Relaxed structures: P-3m1 Ta2C(0001) on Fd-3m LiZn(111)

7 cells of Ta2C(0001) on 4 of LiZn(111), with [1-540] along [10-1]; the film is strained by +4.7% and +4.7% in the plane and −2.7% along its normal. The learned potential PET-MAD placed the film on the substrate, for up to three pairs of terminations. DFT then relaxed up to 6 Å on each side of the interface, with the rest of the substrate held and the rest of the film rigid, and the same atoms of each slab alone.

The interface (21 C, 32 Li, 42 Ta and 32 Zn atoms), relaxed in r2SCAN+rVV10:
127
Lattice="8.5933 0 0 -4.2967 7.442 0 0 0 40.32" pbc="T T F"
Li 0 0.005 6.817
Li 4.297 0.005 6.817
Li -2.148 3.726 6.817
Li 2.148 3.726 6.817
Zn 2.147 1.242 8.012
Zn 6.443 1.242 8.012
Zn -0.002 4.963 8.012
Zn 4.295 4.963 8.012
Zn -0.001 2.482 8.481
Zn 4.296 2.482 8.481
Zn -2.149 6.203 8.481
Zn 2.148 6.203 8.481
Li 0.002 0.002 9.486
Li 4.298 0.002 9.486
Li -2.147 3.722 9.486
Li 2.15 3.722 9.486
Li 2.15 1.242 10.496
Li 6.447 1.242 10.496
Li 0.002 4.963 10.496
Li 4.298 4.963 10.496
Zn 0 2.482 11.205
Zn 4.297 2.482 11.205
Zn -2.148 6.203 11.205
Zn 2.148 6.203 11.205
Zn 0 0 12.109
Zn 4.297 0 12.109
Zn -2.148 3.721 12.109
Zn 2.148 3.721 12.109
Li 2.148 1.24 12.986
Li 6.445 1.24 12.986
Li 0 4.961 12.986
Li 4.297 4.961 12.986
Li 0 2.481 13.863
Li 4.297 2.481 13.863
Li -2.148 6.202 13.863
Li 2.148 6.202 13.863
Zn 0 0 14.74
Zn 4.297 0 14.74
Zn -2.148 3.721 14.74
Zn 2.148 3.721 14.74
Zn 2.086 1.258 15.518
Zn 6.339 1.236 15.613
Zn 0.018 4.951 15.589
Zn 4.247 5.028 15.585
Li -0.141 2.401 16.35
Li -2.063 6.184 16.345
Li 4.222 2.625 16.418
Li 2.128 6.25 16.834
Li 6.439 3.661 17.248
Li 1.752 3.399 17.334
Li -3.926 7.201 17.323
Li 4.038 0.496 17.388
Zn 7.004 1.247 18.129
Zn 3.951 4.525 18.127
Zn -0.354 5.416 18.09
Li 0.784 1.424 19.266
Li -2.683 5.215 19.381
Zn 3.073 2.481 19.518
Zn 5.47 2.639 19.502
Zn -0.635 3.403 19.5
Li 1.676 4.734 19.473
Li 1.058 7.371 19.479
Zn 3.64 6.631 19.59
Zn -1.519 7.239 19.561
Ta 7.062 1.911 21.636
Ta 4.519 4.129 21.64
Ta -0.848 5.216 21.626
Ta 3.991 0.973 21.689
Ta 1.468 3.052 21.678
Ta -3.371 7.27 21.695
Ta 2.129 6.232 21.787
C 2.145 1.281 22.848
C 5.222 2.37 22.835
C -0.345 3.397 22.841
C -2.751 5.515 22.808
C 7.675 0.197 22.892
C 2.734 4.447 22.874
C 0.291 6.617 22.885
Ta 0.297 1.629 24.04
Ta 3.37 2.702 24.038
Ta -2.155 3.764 23.995
Ta -1.537 6.938 24.038
Ta 5.82 0.592 24.058
Ta 0.893 4.809 24.06
Ta 3.998 5.872 24.06
Ta 3.978 0.914 26.46
Ta 7.047 1.978 26.46
Ta 1.523 3.041 26.46
Ta 4.592 4.104 26.46
Ta -0.932 5.167 26.46
Ta 2.136 6.23 26.46
Ta -3.388 7.293 26.46
C 7.661 0.205 27.654
C 2.137 1.268 27.654
C 5.206 2.332 27.654
C -0.318 3.395 27.654
C 2.751 4.458 27.654
C -2.774 5.521 27.654
C 0.296 6.584 27.654
Ta 5.82 0.558 28.848
Ta 0.296 1.621 28.848
Ta 3.365 2.684 28.848
Ta -2.159 3.747 28.848
Ta 0.91 4.811 28.848
Ta 3.979 5.874 28.848
Ta -1.545 6.937 28.848
Ta 3.98 0.916 31.272
Ta 7.049 1.98 31.272
Ta 1.525 3.043 31.272
Ta 4.594 4.106 31.272
Ta -0.93 5.169 31.272
Ta 2.139 6.232 31.272
Ta -3.386 7.295 31.272
C 7.664 0.208 32.43
C 2.139 1.271 32.43
C 5.208 2.334 32.43
C -0.316 3.397 32.43
C 2.753 4.46 32.43
C -2.771 5.523 32.43
C 0.298 6.587 32.43
Ta 5.819 0.558 33.593
Ta 0.295 1.622 33.593
Ta 3.364 2.685 33.593
Ta -2.16 3.748 33.593
Ta 0.909 4.811 33.593
Ta 3.978 5.874 33.593
Ta -1.547 6.937 33.593

The strained slab of P-3m1 Ta2C(0001) alone (21 C and 42 Ta atoms), relaxed in r2SCAN+rVV10:
63
Lattice="8.5933 0 0 -4.2967 7.442 0 0 0 25.6" pbc="T T F"
Ta 3.964 0.914 6.825
Ta 7.033 1.977 6.825
Ta 1.509 3.041 6.825
Ta 4.578 4.104 6.825
Ta -0.946 5.167 6.825
Ta 2.123 6.23 6.825
Ta -3.401 7.293 6.825
C 7.646 0.209 7.968
C 2.122 1.272 7.968
C 5.191 2.335 7.968
C -0.334 3.398 7.968
C 2.735 4.461 7.968
C -2.789 5.525 7.968
C 0.28 6.588 7.968
Ta 5.8 0.562 9.174
Ta 0.276 1.626 9.174
Ta 3.345 2.689 9.174
Ta 6.414 3.752 9.174
Ta 0.89 4.815 9.174
Ta 3.959 5.878 9.174
Ta -1.565 6.941 9.174
Ta 3.967 0.916 11.607
Ta 7.036 1.979 11.607
Ta 1.512 3.042 11.607
Ta 4.581 4.106 11.607
Ta -0.944 5.169 11.607
Ta 2.125 6.232 11.607
Ta -3.399 7.295 11.607
C 7.65 0.207 12.801
C 2.126 1.27 12.801
C 5.195 2.333 12.801
C -0.329 3.397 12.801
C 2.74 4.46 12.801
C -2.785 5.523 12.801
C 0.284 6.586 12.801
Ta 5.809 0.56 13.995
Ta 0.285 1.623 13.995
Ta 3.354 2.686 13.995
Ta 6.423 3.749 13.995
Ta 0.899 4.812 13.995
Ta 3.968 5.875 13.995
Ta -1.556 6.939 13.995
Ta 3.969 0.918 16.419
Ta 7.038 1.981 16.419
Ta 1.514 3.044 16.419
Ta 4.583 4.107 16.419
Ta -0.942 5.171 16.419
Ta 2.127 6.234 16.419
Ta -3.397 7.297 16.419
C 7.652 0.209 17.577
C 2.128 1.272 17.577
C 5.197 2.336 17.577
C -0.327 3.399 17.577
C 2.742 4.462 17.577
C -2.782 5.525 17.577
C 0.287 6.588 17.577
Ta 5.808 0.56 18.74
Ta 0.284 1.623 18.74
Ta 3.353 2.687 18.74
Ta 6.422 3.75 18.74
Ta 0.898 4.813 18.74
Ta 3.967 5.876 18.74
Ta -1.558 6.939 18.74
